Relaxed crystal structures

CeMgSn (Pnma), relaxed in PBEsol:
{"group": "Pnma", "cell": {"a": 7.606, "b": 4.571, "c": 9}, "sites": [["Ce", "4c", 0.0199, 0.25, 0.1803], ["Mg", "4c", 0.157, 0.25, 0.5671], ["Sn", "4c", 0.2713, 0.25, 0.8839]]}
